Relaxed crystal structures

PdAu3Sn6 (P3m1), relaxed in r2SCAN:
{"group": "P3m1", "cell": {"a": 4.548, "c": 13.181}, "sites": [["Pd", "1a", 0, 0, 0], ["Au", "1a", 0, 0, 0.2118], ["Au", "1b", "1/3", "2/3", 0.5018], ["Au", "1b", "1/3", "2/3", 0.7181], ["Sn", "1a", 0, 0, 0.4297], ["Sn", "1a", 0, 0, 0.794], ["Sn", "1b", "1/3", "2/3", 0.2835], ["Sn", "1b", "1/3", "2/3", 0.9383], ["Sn", "1c", "2/3", "1/3", 0.0955], ["Sn", "1c", "2/3", "1/3", 0.6129]]}

K4PdSn4 (I-4), relaxed in r2SCAN:
{"group": "I-4", "cell": {"a": 10.844, "c": 6.601}, "sites": [["Pd", "2b", 0, 0, 0.5], ["Sn", "8g", 0.1297, 0.0547, 0.1547], ["K", "8g", 0.2561, 0.1313, 0.6392]]}

K4PdSn4 (I222), relaxed in r2SCAN:
{"group": "I222", "cell": {"a": 13.508, "b": 7.255, "c": 6.638}, "sites": [["Pd", "2c", 0, 0, 0.5], ["Sn", "8k", 0.0795, 0.1466, 0.1604], ["K", "8k", 0.1517, 0.3359, 0.7028]]}

Cs4PdSn4 (I222), relaxed in r2SCAN:
{"group": "I222", "cell": {"a": 14.685, "b": 8.143, "c": 6.734}, "sites": [["Pd", "2c", 0, 0, 0.5], ["Sn", "8k", 0.0735, 0.1283, 0.1602], ["Cs", "8k", 0.1527, 0.3276, 0.6961]]}

Zr3PdPt2Sn3 (P3m1), relaxed in r2SCAN:
{"group": "P3m1", "cell": {"a": 4.506, "c": 11.031}, "sites": [["Zr", "1a", 0, 0, 0], ["Zr", "1c", "2/3", "1/3", 0.3327], ["Zr", "1b", "1/3", "2/3", 0.6663], ["Pd", "1a", 0, 0, 0.25], ["Pt", "1c", "2/3", "1/3", 0.5827], ["Pt", "1b", "1/3", "2/3", 0.9162], ["Sn", "1a", 0, 0, 0.4981], ["Sn", "1c", "2/3", "1/3", 0.8332], ["Sn", "1b", "1/3", "2/3", 0.1678]]}

Ti3PdPt2Sn3 (P3m1), relaxed in r2SCAN:
{"group": "P3m1", "cell": {"a": 4.372, "c": 10.706}, "sites": [["Ti", "1a", 0, 0, 0], ["Ti", "1c", "2/3", "1/3", 0.334], ["Ti", "1b", "1/3", "2/3", 0.6671], ["Pd", "1a", 0, 0, 0.2503], ["Pt", "1c", "2/3", "1/3", 0.5835], ["Pt", "1b", "1/3", "2/3", 0.9171], ["Sn", "1a", 0, 0, 0.4984], ["Sn", "1c", "2/3", "1/3", 0.8339], ["Sn", "1b", "1/3", "2/3", 0.1688]]}

Cs4PdSn4 (P3), relaxed in r2SCAN:
{"group": "P3", "cell": {"a": 8.276, "c": 6.853}, "sites": [["Pd", "1a", 0, 0, 0.705], ["Sn", "1a", 0, 0, 0.3235], ["Sn", "3d", 0.2508, 0.0855, -0.0075], ["Cs", "3d", 0.5982, 0.0259, 0.5325], ["Cs", "1b", "1/3", "2/3", 1.0548]]}

Ti3PdPt2Sn3 (Imm2), relaxed in r2SCAN:
{"group": "Imm2", "cell": {"a": 4.372, "b": 13.114, "c": 6.183}, "sites": [["Ti", "2a", 0, 0, 0], ["Ti", "4d", 0, 0.3326, 0.005], ["Sn", "2a", 0, 0, 0.4986], ["Sn", "4d", 0, 0.3347, 0.5057], ["Pd", "2b", 0, 0.5, 0.7532], ["Pt", "4d", 0, 0.1667, 0.7535]]}
